Relaxed surfaces of Tl5GaS4 (Pmmn)

Miller indices refer to the conventional cell with roughly a = 8.1 Å, b = 10.2 Å, c = 7.6 Å. A slab's termination, or an adsorbate's site, needn't be the most stable one. Unless it was free, the lattice is the bulk crystal's, which may come from another functional.

A (001) slab (4 Ga, 16 S and 20 Tl atoms), relaxed in r2SCAN+rVV10:
40
Lattice="7.8237 0 0 0 9.9961 0 0 0 26.477" pbc="T T F"
S 0.037 7.497 7.225
S 3.875 7.497 7.225
Tl 0.196 0.437 7.394
Tl 3.716 0.437 7.394
Tl 0.196 4.561 7.394
Tl 3.716 4.561 7.394
Ga 1.956 7.497 8.438
Tl 5.868 7.497 9.232
S 5.868 0.596 9.309
S 5.868 4.402 9.309
S 1.956 5.573 9.678
S 1.956 9.421 9.678
Tl 1.956 2.499 9.841
Ga 5.868 2.499 10.589
Tl 4.129 5.528 11.59
Tl 7.607 5.528 11.59
Tl 4.129 9.466 11.59
Tl 7.607 9.466 11.59
S 3.979 2.499 11.852
S 7.757 2.499 11.852
S 0.067 7.497 14.625
S 3.845 7.497 14.625
Tl 0.217 0.53 14.887
Tl 3.695 0.53 14.887
Tl 0.217 4.468 14.887
Tl 3.695 4.468 14.887
Ga 1.956 7.497 15.888
Tl 5.868 7.497 16.636
S 5.868 0.575 16.799
S 5.868 4.423 16.799
Tl 1.956 2.499 17.245
S 1.956 5.594 17.168
S 1.956 9.4 17.168
Ga 5.868 2.499 18.039
Tl 4.107 5.435 19.083
Tl 7.628 5.435 19.083
Tl 4.107 9.559 19.083
Tl 7.628 9.559 19.083
S 3.949 2.499 19.252
S 7.787 2.499 19.252

A (012) slab (6 Ga, 24 S and 30 Tl atoms), relaxed in r2SCAN+rVV10:
60
Lattice="7.8237 0 0 0 21.3185 0 0 0 25.624" pbc="T T F"
Tl 0.146 2.119 7.066
Tl 3.766 2.119 7.066
S 0.035 4.971 7.838
S 3.877 4.971 7.838
S 5.868 18.723 8.057
Tl 1.956 20.687 8.838
S 5.868 1.273 8.869
Ga 1.956 4.577 8.981
Tl 0.193 7.721 8.951
Tl 3.719 7.721 8.951
Tl 0.179 17.541 9.422
Tl 3.733 17.541 9.422
S 1.956 2.322 9.516
Ga 5.868 20.367 9.594
Tl 5.868 4.354 9.73
Tl 0.131 12.007 10.738
Tl 3.781 12.007 10.738
S 1.956 6.028 10.767
S 5.868 7.396 10.862
S 3.963 20.158 10.854
S 7.773 20.158 10.854
Tl 4.14 1.769 11.356
Tl 7.596 1.769 11.356
S 0.023 14.789 11.716
S 3.889 14.789 11.716
Tl 1.956 8.951 11.981
S 5.868 10.97 12.536
Tl 4.147 5.437 12.583
Tl 7.589 5.437 12.583
Ga 5.868 8.66 12.782
Ga 1.956 14.322 12.842
Tl 0.235 17.545 13.041
Tl 3.677 17.545 13.041
S 1.956 12.012 13.088
Tl 5.868 14.031 13.643
S 3.935 8.194 13.908
S 7.801 8.194 13.908
Tl 0.228 21.213 14.268
Tl 3.684 21.213 14.268
S 0.051 2.824 14.77
S 3.861 2.824 14.77
S 1.956 15.586 14.762
Tl 4.043 10.975 14.886
Tl 7.693 10.975 14.886
S 5.868 16.954 14.857
Tl 1.956 18.629 15.894
Ga 1.956 2.615 16.03
S 5.868 20.66 16.108
Tl 4.091 5.441 16.202
Tl 7.645 5.441 16.202
Ga 5.868 18.405 16.643
Tl 4.104 15.261 16.673
Tl 7.631 15.261 16.673
S 1.956 0.391 16.755
Tl 5.868 2.295 16.786
S 1.956 4.259 17.567
S 3.947 18.011 17.786
S 7.788 18.011 17.786
Tl 4.057 20.863 18.558
Tl 7.678 20.863 18.558

A (101) slab (4 Ga, 16 S and 20 Tl atoms), relaxed in r2SCAN+rVV10 with the first 20 atoms held:
40
Lattice="9.9961 0 0 0 10.7704 0 0 0 23.0722" pbc="T T F"
Ga 7.497 8.023 9.419
S 7.497 5.78 9.788
Tl 0.559 6.078 9.866
Tl 4.439 6.078 9.866
Tl 5.557 1.002 10.194
Tl 9.437 1.002 10.194
S 5.603 8.91 10.357
S 9.391 8.91 10.357
S 2.499 1.064 10.495
Tl 2.499 9.006 10.458
S 7.497 2.832 12.577
Tl 7.497 5.66 12.614
S 0.605 5.756 12.715
S 4.393 5.756 12.715
Tl 0.559 2.893 12.879
Tl 4.439 2.893 12.879
Tl 5.557 8.588 13.206
Tl 9.437 8.588 13.206
S 2.499 8.886 13.284
Ga 2.499 6.643 13.653
Tl 7.497 0.608 6.936
Tl 5.107 3.637 7.076
Tl 9.887 3.637 7.076
S 7.497 8.6 7.218
S 0.555 0.839 7.311
S 4.443 0.839 7.311
Tl 0.473 8.735 7.49
Tl 4.525 8.735 7.49
S 2.499 3.837 8.074
Ga 2.499 1.567 8.29
Ga 7.497 2.328 14.782
S 7.497 0.059 14.998
Tl 5.471 5.931 15.582
Tl 9.523 5.931 15.582
S 5.553 3.057 15.762
S 9.441 3.057 15.762
S 2.499 6.066 15.854
Tl 0.109 0.259 15.996
Tl 4.889 0.259 15.996
Tl 2.499 3.288 16.136

A (001) slab (6 Ga, 24 S and 30 Tl atoms), relaxed in r2SCAN+rVV10 with the first 20 atoms held:
60
Lattice="7.8237 0 0 0 9.9961 0 0 0 33.8792" pbc="T T F"
S 0.073 7.497 14.602
S 3.839 7.497 14.602
Tl 0.236 0.559 14.863
Tl 3.676 0.559 14.863
Tl 0.236 4.439 14.863
Tl 3.676 4.439 14.863
Ga 1.956 7.497 15.876
Tl 5.868 7.497 16.573
S 5.868 0.605 16.712
S 5.868 4.393 16.712
S 1.956 5.603 17.167
S 1.956 9.391 17.167
Tl 1.956 2.499 17.307
Ga 5.868 2.499 18.003
Tl 4.148 5.557 19.016
Tl 7.588 5.557 19.016
Tl 4.148 9.437 19.016
Tl 7.588 9.437 19.016
S 3.985 2.499 19.277
S 7.75 2.499 19.277
S 0.037 7.497 7.225
S 3.875 7.497 7.225
Tl 0.196 0.437 7.394
Tl 3.716 0.437 7.394
Tl 0.196 4.561 7.394
Tl 3.716 4.561 7.394
Ga 1.956 7.497 8.438
Tl 5.868 7.497 9.232
S 5.868 0.596 9.309
S 5.868 4.402 9.309
S 1.956 5.573 9.678
S 1.956 9.421 9.678
Tl 1.956 2.499 9.841
Ga 5.868 2.499 10.589
Tl 4.129 5.528 11.59
Tl 7.607 5.528 11.59
Tl 4.129 9.466 11.59
Tl 7.607 9.466 11.59
S 3.979 2.499 11.852
S 7.757 2.499 11.852
S 0.067 7.497 22.028
S 3.845 7.497 22.028
Tl 0.217 0.53 22.289
Tl 3.695 0.53 22.289
Tl 0.217 4.468 22.289
Tl 3.695 4.468 22.289
Ga 1.956 7.497 23.29
Tl 5.868 7.497 24.038
S 5.868 0.575 24.201
S 5.868 4.423 24.201
Tl 1.956 2.499 24.648
S 1.956 5.594 24.57
S 1.956 9.4 24.57
Ga 5.868 2.499 25.441
Tl 4.107 5.435 26.485
Tl 7.628 5.435 26.485
Tl 4.107 9.559 26.485
Tl 7.628 9.559 26.485
S 3.949 2.499 26.654
S 7.787 2.499 26.654
